Relaxed crystal structures

Sc2Te5O13 (P-1), relaxed in HSE06+D3:
{"group": "P-1", "cell": {"a": 6.561, "b": 8.48, "c": 10.286, "alpha": 86.39, "beta": 86.22, "gamma": 73.94}, "sites": [["Sc", "2i", 0.0113, 0.2564, 0.247], ["Sc", "2i", 0.4478, 0.9561, 0.8089], ["Te", "2i", 0.1438, 0.8604, 0.0987], ["Te", "2i", 0.1646, 0.2969, 0.6366], ["Te", "2i", 0.2654, 0.8979, 0.4774], ["Te", "2i", 0.2889, 0.3825, 0.9742], ["Te", "2i", 0.4548, 0.4123, 0.2995], ["O", "2i", 0.0251, 0.8542, 0.5655], ["O", "2i", 0.0474, 0.3303, 0.0507], ["O", "2i", 0.0673, 0.7723, 0.2826], ["O", "2i", 0.0775, 0.5118, 0.6937], ["O", "2i", 0.142, 0.0026, 0.9121], ["O", "2i", 0.2297, 0.0175, 0.1842], ["O", "2i", 0.3042, 0.7295, 0.7778], ["O", "2i", 0.3202, 0.2454, 0.2917], ["O", "2i", 0.3361, 0.0068, 0.614], ["O", "2i", 0.3535, 0.2176, 0.7699], ["O", "2i", 0.3513, 0.4935, 0.1167], ["O", "2i", 0.4496, 0.6854, 0.5189], ["O", "2i", 0.4803, 0.1779, 0.0153]]}

Li2SnTeO6 (Pnn2), relaxed in HSE06+D3:
{"group": "Pnn2", "cell": {"a": 4.823, "b": 5.156, "c": 8.471}, "sites": [["Li", "2a", 0, 0, 0], ["Li", "2b", 0, 0.5, 0.3848], ["Sn", "2a", 0, 0, 0.595], ["Te", "2b", 0, 0.5, 0.7853], ["O", "4c", 0.2111, 0.1888, 0.7782], ["O", "4c", 0.2096, 0.6612, 0.6174], ["O", "4c", 0.266, 0.162, 0.4379]]}

Sr2MgTeO6 (C2/m), relaxed in HSE06+D3:
{"group": "C2/m", "cell": {"a": 9.583, "b": 5.533, "c": 5.568, "beta": 125.43}, "sites": [["Sr", "4i", 0.25, 0, 0.748], ["Mg", "2a", 0, 0, 0], ["Te", "2d", 0, 0.5, 0.5], ["O", "4i", 0.2592, 0, 0.2118], ["O", "8j", 0.0246, 0.2582, 0.2846]]}

Sc2TeO6 (P321), relaxed in HSE06+D3:
{"group": "P321", "cell": {"a": 8.691, "c": 4.761}, "sites": [["Sc", "3e", 0.3707, 0, 0], ["Sc", "3f", 0.7063, 0, 0.5], ["Te", "1a", 0, 0, 0], ["Te", "2d", "1/3", "2/3", 0.4977], ["O", "6g", 0.0896, 0.2095, 0.2199], ["O", "6g", 0.1247, 0.5815, 0.2734], ["O", "6g", 0.2226, 0.4565, 0.7217]]}

Na2Mo3Te3O16 (C2), relaxed in HSE06+D3:
{"group": "C2", "cell": {"a": 10.211, "b": 11.142, "c": 7.215, "beta": 127.99}, "sites": [["Na", "2a", 0, 0, 0], ["Na", "2b", 0, 0.4025, 0.5], ["Mo", "2a", 0, 0.4971, 0], ["Mo", "4c", 0.2295, 0.6596, 0.4813], ["Te", "2b", 0, 0.9123, 0.5], ["Te", "4c", 0.2214, 0.7468, 1], ["O", "4c", 0.0265, 0.6509, 0.8368], ["O", "4c", 0.0532, 0.4029, 0.8675], ["O", "4c", 0.0587, 0.1621, 0.3248], ["O", "4c", 0.097, 0.888, 0.8425], ["O", "4c", 0.1641, 0.7966, 0.5717], ["O", "4c", 0.1924, 0.556, 0.6181], ["O", "4c", 0.2181, 0.5441, 0.2649], ["O", "4c", 0.2423, 0.7866, 0.2656]]}

NaLaMgTeO6 (P21/m), relaxed in HSE06+D3:
{"group": "P2_1/m", "cell": {"a": 5.506, "b": 5.476, "c": 7.759, "beta": 90.34}, "sites": [["Na", "2e", 0.2347, 0.25, 0.5], ["La", "2e", 0.2452, 0.25, 0.0014], ["Mg", "2e", 0.7485, 0.25, 0.2683], ["Te", "2e", 0.7436, 0.25, 0.7426], ["O", "2e", 0.665, 0.25, 0.5122], ["O", "2e", 0.808, 0.25, 0.9928], ["O", "4f", 0.0164, 0.5049, 0.2685], ["O", "4f", 0.4957, 0.5088, 0.2003]]}

Pb2MgTeO6 (Fm-3m), relaxed in HSE06+D3:
{"group": "Fm-3m", "cell": {"a": 7.895}, "sites": [["Pb", "8c", 0.25, 0.25, 0.25], ["Mg", "4a", 0, 0, 0], ["Te", "4b", 0.5, 0.5, 0.5], ["O", "24e", 0.2591, 0, 0]]}

PbTeO3 (P41), relaxed in HSE06+D3:
{"group": "P4_1", "cell": {"a": 5.286, "c": 11.764}, "sites": [["Pb", "4a", 0.2457, 0.2528, 0], ["Te", "4a", 0.2537, 0.2538, 0.4864], ["O", "4a", 0.0195, 0.6051, 0.3368], ["O", "4a", 0.0618, 0.8869, 0.9504], ["O", "4a", 0.1273, 0.477, 0.5947]]}

Cs2TeO4 (Pnma), relaxed in HSE06+D3:
{"group": "Pnma", "cell": {"a": 8.429, "b": 6.604, "c": 11.582}, "sites": [["Cs", "4c", 0.0008, 0.25, 0.2136], ["Cs", "4c", 0.3341, 0.25, 0.9174], ["Te", "4c", 0.2829, 0.25, 0.5794], ["O", "4c", 0.1933, 0.25, 0.4369], ["O", "4c", 0.4968, 0.25, 0.5707], ["O", "8d", 0.2138, 0.0268, 0.655]]}

BaTeO3 (P21/m), relaxed in HSE06+D3:
{"group": "P2_1/m", "cell": {"a": 4.532, "b": 5.89, "c": 6.972, "beta": 105.78}, "sites": [["Ba", "2e", 0.1636, 0.25, 0.3125], ["Te", "2e", 0.4286, 0.25, 0.8543], ["O", "2e", 0.851, 0.25, 0.887], ["O", "4f", 0.3214, 0.0128, 0.6741]]}

CaTeO3 (Pmmn), relaxed in HSE06+D3:
{"group": "Pmmn", "origin": 2, "cell": {"a": 4.005, "b": 5.421, "c": 6.749}, "sites": [["Ca", "2a", 0.25, 0.25, 0.1274], ["Te", "2a", 0.25, 0.25, 0.6446], ["O", "2b", 0.25, 0.75, 0.3446], ["O", "4e", 0.25, 0.5027, 0.8319]]}
